Crystal record: La2MnCoSi6 (Amm2)

La2MnCoSi6 was modelled from LaFeSi3 (I4mm; itself a constructed crystal) by replacing Fe by Mn, then replacing 50% of the Mn by Co in an ordered pattern.

How was it computed?
We optimised the atoms and lattice with plane-wave r2SCAN in our DFT code, keeping the symmetry. For comparison we relaxed it with the hybrid HSE06 (our DFT code) and PBEsol (our DFT code).

Computing times, on virtual CPUs of a shared Intel Xeon server
Method | k-points | One run
r2SCAN (our DFT code) | 7×7×6 | 2.4 min on 1 CPU
PBEsol (our DFT code) | 7×7×6 | 69 s on 1 CPU
r2SCAN+rVV10 (our DFT code) | 7×7×6 | 2.1 min on 1 CPU
mBEEF (VASP) | 7×7×6 | not given
HSE06 (our DFT code) | 7×7×6 | 2 min on 6 CPUs
RPA@r2SCAN (VASP) | n/a | not given
One run is the wall time to compute the 10-atom cell from scratch, at fixed geometry with those k-points, plus any analysis of its bands, orbitals and charges, which differs between methods. The RPA's time for a cell covers about twenty starts of its program, on the primitive cell and several k-meshes, which count as one run.

The properties listed below are for a state with no moment on Co or Mn. The formation energy's elemental references include antiferromagnetic fcc Mn. HSE06 tends to make a metal's bands too wide and its moments too large, so a GGA is often nearer to measurement. The density of states is a broadened average over interpolated bands, and can be 20% or more from the value at the Fermi level itself.

What does the calculation predict?
Formation energy (eV/atom): r2SCAN gives −0.504, HSE06 gives −0.353, PBEsol gives −0.667
Volume per atom (Å³): r2SCAN gives 17.08, HSE06 gives 16.83, PBEsol gives 16.67
Bulk modulus (GPa): HSE06 gives 119, PBEsol gives 121
Density of states within 0.4 eV of E_F (states/eV per atom): r2SCAN gives 0.44, HSE06 gives 0.30, PBEsol gives 0.46

It has no band gap in r2SCAN. It has none in HSE06 either.

What is known of its stability?
At 0 K, r2SCAN finds no imaginary vibration at the zone centre. Its r2SCAN energy of mixing from LaMnSi3 and LaCoSi3 in the I4mm structure is −5 meV/atom. The RPA's numerical error is about 5 meV per atom in a crystal with a clear gap and 15 in one without, or at times three times that, so it doesn't resolve smaller differences. Its formation energies count from magnetic elements whose own energies can be 0.1 to 0.2 eV per atom off. In RPA@r2SCAN (VASP), at the r2SCAN geometry, this crystal's formation energy from the elements is −0.503 eV/atom, and its energy of mixing from LaMnSi3 and LaCoSi3 in the I4mm structure is −9.4 meV/atom.

Where are the atoms?
{"space_group": "Amm2 (No. 38)", "abc_angstrom": [5.928, 5.911, 9.751], "angles": [90, 90, 90], "sites": [["Si", "2a", 0, 0, 0.5726], ["Si", "2b", 0.5, 0, 0.0737], ["Si", "8f", 0.2559, 0.245, 0.2429], ["Co", "2b", 0.5, 0, 0.8399], ["Mn", "2a", 0, 0, 0.3421], ["La", "2a", 0, 0, 0.9968], ["La", "2b", 0.5, 0, 0.5009]]}